Relaxed structures from a DFT study of N at the Σ3 (110) twist grain boundary in bcc Mo

They can include metastable forms and reference structures, such as a clean host or a free molecule. Learned potentials proposed many of the starting structures, and made any amorphous part.

A periodic cell (156 Mo and 1 N atoms), relaxed in r2SCAN with the first 24 atoms held:
157
Lattice="7.7178 5.4573 0 -7.7178 5.4573 0 -1.2939 -1.0299 29.1011" pbc="T T T"
Mo -3.859 4.106 0.008
Mo 3.859 4.106 0.008
Mo -3.859 6.834 0.008
Mo 3.859 6.834 0.008
Mo -1.278 2.285 0.075
Mo 1.276 3.164 0.08
Mo -1.278 5.014 0.075
Mo 6.44 5.014 0.075
Mo -6.442 5.892 0.08
Mo 1.276 5.893 0.08
Mo -1.278 7.742 0.075
Mo 1.276 8.621 0.08
Mo -3.873 1.317 26.81
Mo 1.288 2.204 26.816
Mo -3.873 4.046 26.81
Mo 3.845 4.046 26.81
Mo -6.43 4.932 26.816
Mo 1.288 4.933 26.816
Mo -3.873 6.774 26.81
Mo 1.288 7.661 26.816
Mo -1.293 0.379 26.88
Mo -1.293 3.108 26.88
Mo -1.293 5.836 26.88
Mo -1.293 8.565 26.88
Mo 0.009 1.347 2.284
Mo 2.585 2.264 2.267
Mo -2.563 3.166 2.267
Mo 0.011 4.078 2.28
Mo -5.133 4.991 2.268
Mo 2.584 4.99 2.268
Mo -2.563 5.896 2.267
Mo 5.154 5.896 2.268
Mo 0.009 6.805 2.28
Mo 2.585 7.72 2.268
Mo -2.563 8.626 2.268
Mo 0.01 9.534 2.28
Mo -1.267 2.251 4.492
Mo 1.306 3.152 4.493
Mo -3.838 4.07 4.484
Mo 3.878 4.067 4.489
Mo -1.268 4.977 4.492
Mo 6.45 4.979 4.495
Mo -6.411 5.884 4.49
Mo 1.307 5.881 4.492
Mo -3.84 6.796 4.485
Mo 3.878 6.794 4.484
Mo -1.268 7.708 4.491
Mo 1.305 8.61 4.489
Mo 0.029 1.323 6.72
Mo 2.603 2.235 6.721
Mo -2.543 3.146 6.715
Mo 0.031 4.054 6.724
Mo -5.114 4.966 6.709
Mo 2.599 4.956 6.718
Mo -2.538 5.885 6.71
Mo 5.172 5.868 6.715
Mo 0.025 6.778 6.718
Mo 2.605 7.694 6.707
Mo -2.549 8.599 6.717
Mo 0.021 9.509 6.713
Mo -1.247 2.221 8.941
Mo -3.794 4.082 8.898
Mo 6.456 4.938 8.943
Mo -6.401 5.857 8.941
Mo 1.323 5.855 8.941
Mo 3.906 6.752 8.92
Mo 1.307 8.592 8.916
Mo 1.32 3.127 8.964
Mo 3.888 4.032 8.959
Mo -1.242 4.956 8.956
Mo -3.823 6.772 8.952
Mo -1.258 7.668 8.957
Mo 2.723 7.815 10.98
Mo 0.022 1.258 11.162
Mo 2.609 2.192 11.172
Mo -2.514 3.108 11.161
Mo 0.023 3.98 11.191
Mo -5.109 4.949 11.166
Mo 2.583 4.927 11.223
Mo -2.539 5.831 11.179
Mo 5.179 5.825 11.17
Mo 0.053 6.725 11.218
Mo -2.545 8.555 11.193
Mo 0.023 9.465 11.157
N 1.913 6.677 12.369
Mo -1.29 2.138 13.401
Mo 1.276 2.905 13.392
Mo -3.847 4.021 13.441
Mo -1.311 4.852 13.406
Mo 6.455 4.889 13.387
Mo -6.429 5.717 13.384
Mo 3.822 6.713 13.428
Mo -1.271 7.608 13.417
Mo 1.29 8.452 13.364
Mo 3.897 3.976 13.466
Mo -3.842 6.731 13.456
Mo 1.203 5.428 13.697
Mo -0.016 1.325 15.696
Mo -2.617 2.27 15.74
Mo -5.167 3.182 15.734
Mo 2.55 3.191 15.744
Mo -5.154 5.903 15.749
Mo -0.047 6.808 15.744
Mo -0.018 9.506 15.696
Mo -0.055 4.039 15.778
Mo -2.606 5.001 15.774
Mo 5.134 5.006 15.755
Mo 2.582 5.913 15.819
Mo -2.608 7.734 15.78
Mo -1.301 0.43 17.953
Mo 1.272 2.248 17.963
Mo -1.3 3.153 17.963
Mo -3.878 4.076 17.965
Mo 3.843 4.078 17.971
Mo -6.451 4.985 17.953
Mo 1.265 4.98 17.98
Mo -1.308 5.889 17.979
Mo -3.883 6.81 17.967
Mo 3.844 6.815 17.971
Mo 1.266 7.717 17.968
Mo -1.307 8.622 17.968
Mo -0.016 1.331 20.175
Mo -2.587 2.244 20.178
Mo -5.164 3.153 20.18
Mo 2.554 3.15 20.182
Mo -0.02 4.059 20.18
Mo -2.589 4.976 20.176
Mo 5.131 4.975 20.177
Mo -5.162 5.877 20.181
Mo 2.556 5.879 20.186
Mo -0.018 6.793 20.178
Mo -2.589 7.704 20.181
Mo -0.018 9.522 20.173
Mo -1.298 0.412 22.414
Mo -3.869 1.326 22.405
Mo 1.27 2.228 22.404
Mo -1.298 3.142 22.412
Mo -3.87 4.054 22.405
Mo 3.848 4.055 22.406
Mo -6.447 4.958 22.403
Mo 1.271 4.958 22.405
Mo -1.298 5.871 22.413
Mo -3.871 6.784 22.405
Mo 1.271 7.687 22.404
Mo -1.298 8.6 22.413
Mo -0.012 1.313 24.622
Mo -2.581 2.219 24.623
Mo -5.156 3.133 24.612
Mo 2.562 3.133 24.613
Mo -7.729 4.042 24.624
Mo -0.012 4.042 24.624
Mo -2.58 4.948 24.622
Mo 5.138 4.948 24.623
Mo -5.156 5.863 24.612
Mo 2.562 5.862 24.613
Mo -0.012 6.771 24.624
Mo -2.58 7.677 24.624

A periodic cell (155 Mo and 1 N atoms), relaxed in r2SCAN with the first 24 atoms held:
156
Lattice="7.7178 5.4573 0 -7.7178 5.4573 0 -1.2939 -1.0299 29.1011" pbc="T T T"
Mo -3.859 4.106 0.008
Mo 3.859 4.106 0.008
Mo -3.859 6.834 0.008
Mo 3.859 6.834 0.008
Mo -1.278 2.285 0.075
Mo 1.276 3.164 0.08
Mo -1.278 5.014 0.075
Mo 6.44 5.014 0.075
Mo -6.442 5.892 0.08
Mo 1.276 5.893 0.08
Mo -1.278 7.742 0.075
Mo 1.276 8.621 0.08
Mo -3.873 1.317 26.81
Mo 1.288 2.204 26.816
Mo -3.873 4.046 26.81
Mo 3.845 4.046 26.81
Mo -6.43 4.932 26.816
Mo 1.288 4.933 26.816
Mo -3.873 6.774 26.81
Mo 1.288 7.661 26.816
Mo -1.293 0.379 26.88
Mo -1.293 3.108 26.88
Mo -1.293 5.836 26.88
Mo -1.293 8.565 26.88
Mo -0.001 1.384 2.288
Mo 2.573 2.299 2.276
Mo -2.575 3.202 2.276
Mo -0.002 4.112 2.289
Mo -5.144 5.028 2.276
Mo 2.573 5.027 2.275
Mo -2.575 5.932 2.277
Mo 5.143 5.932 2.276
Mo 0 6.843 2.287
Mo 2.573 7.756 2.276
Mo -2.575 8.661 2.277
Mo -0.002 9.57 2.29
Mo -1.291 2.319 4.507
Mo 1.284 3.222 4.505
Mo -3.86 4.134 4.501
Mo 3.857 4.133 4.5
Mo 6.429 5.049 4.506
Mo -1.289 5.05 4.504
Mo -6.432 5.952 4.505
Mo 1.285 5.951 4.506
Mo -3.862 6.863 4.501
Mo 3.856 6.861 4.5
Mo -1.291 7.775 4.509
Mo 1.286 8.681 4.505
Mo -0.002 1.428 6.742
Mo 2.573 2.337 6.738
Mo -2.578 3.249 6.733
Mo -0.006 4.154 6.742
Mo -5.148 5.068 6.742
Mo 2.571 5.064 6.742
Mo -2.581 5.974 6.74
Mo 5.14 5.976 6.741
Mo -0.005 6.885 6.739
Mo 2.574 7.795 6.74
Mo -2.577 8.705 6.734
Mo -0.004 9.614 6.735
Mo -1.289 2.358 8.975
Mo 1.285 3.268 8.967
Mo -3.865 4.175 8.973
Mo 3.848 4.17 8.982
Mo -1.288 5.096 8.976
Mo 6.423 5.083 8.966
Mo -6.432 5.998 8.963
Mo 1.284 5.997 8.966
Mo -3.859 6.914 8.97
Mo 3.856 6.903 8.969
Mo -1.286 7.824 8.975
Mo 1.282 8.722 8.961
Mo -0.007 1.475 11.191
Mo 2.539 2.352 11.223
Mo -2.579 3.284 11.175
Mo 0.001 4.209 11.187
Mo -5.151 5.109 11.185
Mo 2.564 5.105 11.194
Mo -2.581 6.018 11.188
Mo 5.14 6.008 11.196
Mo 0.003 6.941 11.203
Mo 2.561 7.831 11.191
Mo -2.579 8.75 11.217
Mo 0.015 9.679 11.168
Mo -1.292 2.466 13.354
Mo 1.255 3.294 13.388
Mo -3.848 4.148 13.384
Mo 3.825 4.14 13.436
Mo -1.299 5.183 13.39
Mo 6.545 5.213 13.431
Mo 1.267 6.033 13.407
Mo -3.902 6.846 13.444
Mo 3.842 6.867 13.418
Mo -1.29 7.902 13.401
Mo 1.272 8.898 13.411
N -7.057 5.22 14.4
Mo -5.323 5.668 15.536
Mo -0.088 1.275 15.643
Mo -2.63 2.105 15.72
Mo -5.16 2.905 15.715
Mo 2.525 2.973 15.747
Mo -0.051 3.965 15.691
Mo -2.644 4.821 15.716
Mo 5.09 4.826 15.707
Mo 2.531 5.683 15.745
Mo -0.043 6.675 15.705
Mo -2.661 7.525 15.71
Mo -0.085 9.337 15.801
Mo -1.33 0.287 17.924
Mo 1.233 2.103 17.915
Mo -1.339 3.029 17.931
Mo 3.811 3.925 17.947
Mo -3.926 3.952 17.909
Mo -6.48 4.846 17.922
Mo 1.232 4.842 17.945
Mo -1.343 5.753 17.932
Mo -3.919 6.646 17.924
Mo 3.816 6.651 17.94
Mo 1.239 7.563 17.95
Mo -1.363 8.464 17.968
Mo -0.044 1.228 20.146
Mo -2.618 2.142 20.148
Mo -5.187 3.045 20.15
Mo -0.047 3.953 20.149
Mo 2.528 3.041 20.156
Mo -2.617 4.865 20.157
Mo 5.104 4.87 20.165
Mo -5.19 5.772 20.151
Mo 2.53 5.768 20.16
Mo -0.044 6.683 20.161
Mo -2.621 7.591 20.16
Mo -0.046 9.412 20.157
Mo -1.317 0.343 22.392
Mo -3.889 1.256 22.39
Mo 1.251 2.159 22.389
Mo -1.317 3.07 22.393
Mo -3.89 3.982 22.386
Mo 3.828 3.982 22.389
Mo -6.465 4.887 22.389
Mo 1.253 4.886 22.392
Mo -1.32 5.798 22.391
Mo -3.892 6.712 22.387
Mo 1.252 7.616 22.39
Mo -1.317 8.528 22.399
Mo -0.021 1.278 24.615
Mo -2.59 2.181 24.613
Mo -5.166 3.095 24.605
Mo 2.551 3.096 24.604
Mo -7.74 4.007 24.616
Mo -0.022 4.007 24.614
Mo -2.59 4.909 24.614
Mo 5.127 4.911 24.616
Mo -5.167 5.823 24.603
Mo 2.551 5.824 24.602
Mo -0.02 6.734 24.617
Mo -2.591 7.638 24.616

A slab (156 Mo and 1 N atoms), relaxed in r2SCAN with the first 24 atoms held:
157
Lattice="7.7178 5.4573 0 -7.7178 5.4573 0 0 0 39.62" pbc="T T F"
Mo 1.286 2.173 17.513
Mo -3.873 4.019 17.513
Mo 3.845 4.019 17.513
Mo -6.432 4.901 17.513
Mo 1.286 4.902 17.513
Mo -3.873 6.747 17.513
Mo 3.845 6.748 17.513
Mo 1.286 7.63 17.513
Mo -1.294 3.096 17.575
Mo -1.294 5.824 17.575
Mo 6.424 5.825 17.575
Mo -1.294 8.553 17.575
Mo 2.565 3.096 19.814
Mo -5.153 5.824 19.814
Mo 2.565 5.825 19.814
Mo 2.565 8.553 19.814
Mo -0.017 2.171 19.882
Mo -2.57 4.021 19.882
Mo 5.148 4.021 19.882
Mo -0.017 4.9 19.882
Mo -2.57 6.75 19.882
Mo 5.148 6.75 19.882
Mo -0.017 7.628 19.882
Mo -0.017 10.357 19.882
N -0.983 2.66 5.357
Mo 0.05 1.203 6.433
Mo -2.555 2.193 6.415
Mo -0.03 3.991 6.415
Mo 2.565 3.11 6.524
Mo 5.135 4.922 6.526
Mo -2.634 5.012 6.491
Mo -5.146 5.812 6.484
Mo 2.554 5.839 6.515
Mo -0.009 6.737 6.49
Mo -2.563 7.626 6.486
Mo 2.57 8.552 6.49
Mo -0.007 9.466 6.488
Mo 1.281 2.197 8.604
Mo -1.293 3.1 8.621
Mo -3.867 3.997 8.611
Mo 3.856 4.001 8.618
Mo -6.437 4.917 8.627
Mo 1.288 4.932 8.647
Mo -1.286 5.825 8.612
Mo 6.415 5.83 8.608
Mo -3.864 6.733 8.63
Mo 3.835 6.738 8.648
Mo 1.276 7.652 8.62
Mo -1.287 8.553 8.626
Mo 2.569 5.822 10.847
Mo -0.008 1.282 10.854
Mo -2.582 2.186 10.863
Mo 2.567 3.094 10.869
Mo -0.004 4.01 10.86
Mo -2.576 4.912 10.857
Mo 5.142 4.913 10.865
Mo -5.151 5.825 10.857
Mo -0.009 6.739 10.867
Mo -2.576 7.644 10.858
Mo 2.563 8.559 10.869
Mo -0.006 9.465 10.857
Mo 1.277 2.183 13.087
Mo -1.294 3.099 13.096
Mo -3.864 4.01 13.089
Mo 3.852 4.011 13.089
Mo -6.44 4.915 13.093
Mo 1.275 4.912 13.095
Mo -1.294 5.825 13.097
Mo 6.427 5.826 13.094
Mo -3.863 6.735 13.092
Mo 3.858 6.739 13.095
Mo 1.281 7.638 13.087
Mo -1.292 8.554 13.101
Mo -0.009 1.28 15.317
Mo -2.578 2.184 15.312
Mo 2.567 3.095 15.307
Mo -0.008 4.008 15.313
Mo -2.577 4.912 15.318
Mo 5.141 4.911 15.32
Mo -5.152 5.825 15.303
Mo 2.566 5.825 15.306
Mo -0.009 6.738 15.32
Mo -2.579 7.642 15.314
Mo 2.565 8.555 15.308
Mo -0.008 9.464 15.313
Mo 1.28 1.28 22.078
Mo -1.294 3.096 22.089
Mo 1.281 4.008 22.078
Mo -3.869 4.913 22.078
Mo 3.849 4.913 22.078
Mo -1.294 5.825 22.089
Mo 6.424 5.825 22.089
Mo 1.28 6.737 22.078
Mo -3.869 7.641 22.078
Mo 3.848 7.642 22.077
Mo -1.294 8.554 22.089
Mo 1.281 9.466 22.078
Mo -0.007 2.184 24.305
Mo 2.564 3.096 24.299
Mo -2.582 4.009 24.305
Mo 5.135 4.009 24.305
Mo -0.007 4.913 24.305
Mo -5.153 5.825 24.299
Mo 2.564 5.825 24.299
Mo -2.582 6.737 24.305
Mo 5.135 6.737 24.305
Mo -0.007 7.641 24.305
Mo 2.564 8.554 24.299
Mo -0.007 10.37 24.305
Mo 1.279 1.276 26.534
Mo -1.295 3.096 26.534
Mo 1.279 4.005 26.534
Mo -3.869 4.916 26.534
Mo 3.849 4.917 26.534
Mo -1.295 5.825 26.535
Mo 6.423 5.825 26.534
Mo 1.279 6.734 26.534
Mo -3.869 7.645 26.534
Mo 3.849 7.645 26.534
Mo -1.295 8.554 26.535
Mo 1.279 9.463 26.534
Mo -0.01 2.187 28.764
Mo 2.563 3.097 28.762
Mo -2.581 4.006 28.764
Mo 5.136 4.006 28.764
Mo -0.01 4.915 28.764
Mo -5.154 5.825 28.762
Mo 2.563 5.825 28.762
Mo -2.581 6.735 28.764
Mo 5.136 6.735 28.764
Mo -0.01 7.644 28.764
Mo 2.563 8.554 28.762
Mo -0.01 10.373 28.764
Mo 1.277 1.278 31.006
Mo -1.296 3.097 31.006
Mo 1.277 4.006 31.006
Mo -3.868 4.916 31.006
Mo 3.849 4.916 31.006
Mo -1.296 5.825 31.006
Mo 6.422 5.825 31.006
Mo 1.277 6.735 31.006
Mo -3.868 7.644 31.006
Mo 3.849 7.644 31.006
Mo -1.296 8.554 31.006
Mo 1.277 9.463 31.006
Mo -0.01 2.186 33.132
Mo 2.563 3.097 33.133
Mo -2.582 4.007 33.132
Mo 5.135 4.007 33.132
Mo -0.009 4.915 33.132
Mo -5.155 5.825 33.133
Mo 2.563 5.825 33.133
Mo -2.582 6.736 33.132
Mo 5.135 6.736 33.132
Mo -0.01 7.644 33.132
Mo 2.563 8.554 33.133
Mo -0.01 10.372 33.132

A slab (156 Mo and 1 N atoms), relaxed in r2SCAN with the first 24 atoms held:
157
Lattice="7.7178 5.4573 0 -7.7178 5.4573 0 0 0 39.62" pbc="T T F"
Mo 1.286 2.173 17.513
Mo -3.873 4.019 17.513
Mo 3.845 4.019 17.513
Mo -6.432 4.901 17.513
Mo 1.286 4.902 17.513
Mo -3.873 6.747 17.513
Mo 3.845 6.748 17.513
Mo 1.286 7.63 17.513
Mo -1.294 3.096 17.575
Mo -1.294 5.824 17.575
Mo 6.424 5.825 17.575
Mo -1.294 8.553 17.575
Mo 2.565 3.096 19.814
Mo -5.153 5.824 19.814
Mo 2.565 5.825 19.814
Mo 2.565 8.553 19.814
Mo -0.017 2.171 19.882
Mo -2.57 4.021 19.882
Mo 5.148 4.021 19.882
Mo -0.017 4.9 19.882
Mo -2.57 6.75 19.882
Mo 5.148 6.75 19.882
Mo -0.017 7.628 19.882
Mo -0.017 10.357 19.882
Mo -0.008 1.279 6.5
Mo -2.579 2.185 6.5
Mo 2.566 3.096 6.501
Mo -0.008 4.008 6.5
Mo -2.579 4.914 6.5
Mo 5.138 4.914 6.5
Mo -5.152 5.825 6.501
Mo 2.565 5.825 6.501
Mo -0.008 6.736 6.5
Mo -2.579 7.643 6.5
Mo 2.565 8.554 6.501
Mo -0.008 9.465 6.5
Mo 1.279 2.187 8.619
Mo -1.293 3.096 8.621
Mo -3.866 4.006 8.619
Mo 3.852 4.006 8.619
Mo -6.439 4.916 8.619
Mo 1.279 4.915 8.619
Mo -1.293 5.825 8.621
Mo 6.424 5.825 8.621
Mo -3.866 6.735 8.619
Mo 3.852 6.735 8.619
Mo 1.279 7.644 8.619
Mo -1.293 8.554 8.621
Mo -0.008 1.277 10.858
Mo -2.579 2.187 10.858
Mo 2.566 3.096 10.859
Mo -0.008 4.006 10.858
Mo -2.579 4.916 10.858
Mo 5.139 4.916 10.858
Mo -5.152 5.825 10.859
Mo 2.565 5.825 10.859
Mo -0.008 6.734 10.858
Mo -2.579 7.644 10.858
Mo 2.565 8.554 10.859
Mo -0.008 9.463 10.858
Mo 1.277 2.184 13.09
Mo -1.293 3.096 13.097
Mo -3.864 4.009 13.091
Mo 3.854 4.009 13.091
Mo -6.44 4.912 13.091
Mo 1.278 4.912 13.091
Mo -1.293 5.825 13.097
Mo 6.424 5.825 13.097
Mo -3.864 6.737 13.091
Mo 3.853 6.737 13.091
Mo 1.277 7.641 13.091
Mo -1.293 8.554 13.097
Mo -0.009 1.279 15.316
Mo -2.578 2.184 15.316
Mo 2.566 3.096 15.305
Mo -0.009 4.008 15.316
Mo -2.578 4.913 15.316
Mo 5.139 4.913 15.316
Mo -5.152 5.825 15.305
Mo 2.565 5.825 15.304
Mo -0.009 6.737 15.316
Mo -2.578 7.641 15.316
Mo 2.566 8.553 15.305
Mo -0.009 9.465 15.316
Mo 1.28 1.28 22.076
Mo -1.295 3.096 22.088
Mo 1.28 4.008 22.081
Mo -3.868 4.912 22.077
Mo 3.849 4.912 22.077
Mo -1.294 5.825 22.091
Mo 6.424 5.825 22.092
Mo 1.281 6.737 22.076
Mo -3.869 7.641 22.081
Mo 3.849 7.641 22.079
Mo -1.294 8.554 22.088
Mo 1.281 9.465 22.081
Mo -0.007 2.184 24.309
Mo 2.564 3.096 24.299
Mo -2.582 4.008 24.305
Mo 5.135 4.008 24.308
Mo -0.006 4.912 24.302
Mo -5.154 5.825 24.303
Mo 2.565 5.825 24.302
Mo -2.582 6.739 24.303
Mo 5.135 6.736 24.304
Mo -0.007 7.64 24.309
Mo 2.564 8.553 24.297
Mo -0.006 10.371 24.306
Mo 1.28 1.278 26.535
Mo -1.292 3.095 26.532
Mo 1.28 4.005 26.537
Mo -3.872 4.918 26.532
Mo 3.849 4.914 26.535
Mo -1.298 5.822 26.54
Mo 6.425 5.823 26.54
Mo 1.279 6.734 26.53
Mo -3.869 7.646 26.537
Mo 3.85 7.647 26.538
Mo -1.294 8.555 26.534
Mo 1.277 9.463 26.539
Mo -0.013 2.19 28.763
Mo 2.561 3.092 28.766
Mo -2.582 4.004 28.779
Mo 5.137 4.005 28.769
Mo -0.007 4.919 28.758
Mo -5.15 5.824 28.762
Mo 2.564 5.825 28.766
Mo -2.578 6.74 28.759
Mo 5.135 6.732 28.758
Mo -0.009 7.644 28.767
Mo 2.562 8.549 28.758
Mo -0.008 10.376 28.769
Mo 1.28 1.28 31.007
Mo -1.302 3.111 30.979
Mo 1.269 4.004 31.018
Mo -3.848 4.915 30.979
Mo 3.85 4.912 30.996
Mo -1.292 5.83 31.009
Mo 6.421 5.835 31.023
Mo 1.275 6.733 31.001
Mo -3.866 7.636 31.02
Mo 3.848 7.642 31.013
Mo -1.292 8.557 30.999
Mo 1.288 9.468 31.021
Mo 2.628 3.194 33.142
Mo -2.566 4.023 33.125
Mo -0.003 4.918 33.14
Mo 2.549 5.805 33.148
Mo -2.582 6.73 33.136
Mo 5.132 6.741 33.105
Mo -0.006 7.644 33.147
Mo 2.57 8.558 33.107
Mo 0.013 2.172 33.219
Mo 5.134 3.999 33.161
Mo -5.178 5.829 33.22
Mo -0.069 10.294 33.199
N 0.967 0.837 34.272

A slab (156 Mo and 1 N atoms), relaxed in r2SCAN with the first 24 atoms held:
157
Lattice="7.7178 5.4573 0 -7.7178 5.4573 0 0 0 39.62" pbc="T T F"
Mo 1.286 2.173 17.513
Mo -3.873 4.019 17.513
Mo 3.845 4.019 17.513
Mo -6.432 4.901 17.513
Mo 1.286 4.902 17.513
Mo -3.873 6.747 17.513
Mo 3.845 6.748 17.513
Mo 1.286 7.63 17.513
Mo -1.294 3.096 17.575
Mo -1.294 5.824 17.575
Mo 6.424 5.825 17.575
Mo -1.294 8.553 17.575
Mo 2.565 3.096 19.814
Mo -5.153 5.824 19.814
Mo 2.565 5.825 19.814
Mo 2.565 8.553 19.814
Mo -0.017 2.171 19.882
Mo -2.57 4.021 19.882
Mo 5.148 4.021 19.882
Mo -0.017 4.9 19.882
Mo -2.57 6.75 19.882
Mo 5.148 6.75 19.882
Mo -0.017 7.628 19.882
Mo -0.017 10.357 19.882
Mo -0.008 1.278 6.5
Mo -2.579 2.185 6.5
Mo 2.565 3.096 6.501
Mo -0.008 4.007 6.5
Mo -2.579 4.913 6.5
Mo 5.138 4.913 6.5
Mo -5.152 5.825 6.501
Mo 2.565 5.824 6.501
Mo -0.008 6.736 6.5
Mo -2.579 7.642 6.5
Mo 2.565 8.553 6.501
Mo -0.008 9.464 6.5
Mo 1.279 2.186 8.619
Mo -1.293 3.096 8.621
Mo -3.866 4.005 8.619
Mo 3.852 4.005 8.619
Mo -6.439 4.915 8.619
Mo 1.279 4.915 8.619
Mo -1.293 5.825 8.621
Mo 6.424 5.824 8.621
Mo -3.866 6.734 8.619
Mo 3.852 6.734 8.619
Mo 1.279 7.644 8.619
Mo -1.293 8.553 8.621
Mo -0.008 1.276 10.858
Mo -2.579 2.187 10.858
Mo 2.565 3.096 10.859
Mo -0.008 4.005 10.858
Mo -2.579 4.915 10.858
Mo 5.139 4.915 10.858
Mo -5.152 5.825 10.859
Mo 2.565 5.825 10.859
Mo -0.008 6.734 10.858
Mo -2.579 7.644 10.858
Mo 2.565 8.553 10.859
Mo -0.008 9.462 10.858
Mo 1.278 2.183 13.091
Mo -1.293 3.096 13.097
Mo -3.864 4.008 13.091
Mo 3.853 4.008 13.091
Mo -6.44 4.912 13.091
Mo 1.277 4.912 13.091
Mo -1.293 5.825 13.097
Mo 6.424 5.824 13.097
Mo -3.864 6.737 13.091
Mo 3.853 6.737 13.091
Mo 1.277 7.641 13.091
Mo -1.294 8.553 13.097
Mo -0.009 1.279 15.316
Mo -2.578 2.184 15.316
Mo 2.566 3.096 15.305
Mo -0.009 4.008 15.316
Mo -2.578 4.913 15.316
Mo 5.14 4.913 15.316
Mo -5.152 5.824 15.305
Mo 2.565 5.824 15.305
Mo -0.009 6.737 15.316
Mo -2.578 7.641 15.316
Mo 2.565 8.553 15.304
Mo -0.009 9.465 15.316
Mo 1.281 1.28 22.081
Mo -1.294 3.095 22.091
Mo 1.281 4.008 22.077
Mo -3.868 4.913 22.081
Mo 3.849 4.913 22.081
Mo -1.293 5.824 22.088
Mo 6.424 5.824 22.088
Mo 1.282 6.737 22.079
Mo -3.868 7.641 22.076
Mo 3.85 7.641 22.076
Mo -1.293 8.553 22.093
Mo 1.282 9.466 22.077
Mo -0.006 2.182 24.303
Mo 2.566 3.095 24.303
Mo -2.581 4.007 24.303
Mo 5.137 4.008 24.304
Mo -0.005 4.912 24.304
Mo -5.151 5.825 24.3
Mo 2.567 5.824 24.296
Mo -2.581 6.736 24.309
Mo 5.138 6.737 24.308
Mo -0.004 7.642 24.303
Mo 2.566 8.552 24.303
Mo -0.005 10.369 24.308
Mo 1.284 1.273 26.539
Mo -1.29 3.097 26.538
Mo 1.285 4.002 26.531
Mo -3.868 4.916 26.538
Mo 3.852 4.915 26.537
Mo -1.295 5.826 26.532
Mo 6.425 5.821 26.535
Mo 1.279 6.729 26.539
Mo -3.865 7.645 26.535
Mo 3.851 7.644 26.53
Mo -1.293 8.553 26.537
Mo 1.282 9.463 26.534
Mo -0.008 2.182 28.758
Mo 2.563 3.098 28.762
Mo -2.579 4.001 28.759
Mo 5.138 4.001 28.768
Mo -0.007 4.911 28.779
Mo -5.15 5.828 28.768
Mo 2.569 5.828 28.756
Mo -2.573 6.732 28.763
Mo 5.141 6.734 28.767
Mo -0.002 7.647 28.758
Mo 2.568 8.553 28.765
Mo -0.006 10.369 28.768
Mo 1.28 1.285 31.023
Mo -1.294 3.092 31.013
Mo 1.275 4.02 30.98
Mo -3.853 4.918 31.02
Mo 3.846 4.911 31.017
Mo -1.272 5.824 30.978
Mo 6.426 5.821 30.995
Mo 1.284 6.738 31.009
Mo -3.86 7.645 31.007
Mo 3.851 7.64 31.001
Mo -1.288 8.543 31.018
Mo 1.284 9.464 30.999
Mo -0.007 2.192 33.104
Mo -2.569 4.009 33.105
Mo 5.207 4.102 33.139
Mo 0.012 4.929 33.125
Mo 2.575 5.827 33.141
Mo 5.126 6.714 33.148
Mo -0.004 7.636 33.137
Mo 2.57 8.55 33.147
Mo 2.591 3.079 33.22
Mo -5.21 5.743 33.198
Mo -2.601 6.738 33.219
Mo -0.006 10.362 33.161
N -4.175 7.199 34.272
